Relaxed surfaces of Ge2Te3 (C2/m)

Miller indices refer to the conventional cell with roughly a = 8.5 Å, b = 13.2 Å, c = 6.8 Å, beta = 92.5°. A slab's termination, or an adsorbate's site, needn't be the most stable one. Unless it was free, the lattice is the bulk crystal's, which may come from another functional.

A (001) slab (8 Ge and 12 Te atoms), relaxed in r2SCAN+D4:
20
Lattice="7.6149 0 0 -3.0942 6.9579 0 0 0 25.2929" pbc="T T F"
Te 0.862 1.326 7.138
Te 4.904 3.497 7.567
Te 1.203 5.902 7.567
Ge 6.624 2.006 8.802
Ge -0.858 6.867 8.802
Ge 5.377 0.082 9.64
Ge -2.109 4.947 9.64
Te 3.313 1.04 10.886
Te -0.396 3.449 10.886
Te 3.665 5.641 11.309
Te 1.123 1.729 13.984
Te 5.185 3.921 14.407
Te 1.476 6.331 14.407
Ge 2.506 0.33 15.653
Ge -0.717 2.424 15.653
Ge 5.647 0.503 16.491
Ge -1.835 5.364 16.491
Te 3.586 1.468 17.726
Te -0.116 3.873 17.726
Te 3.927 6.044 18.154
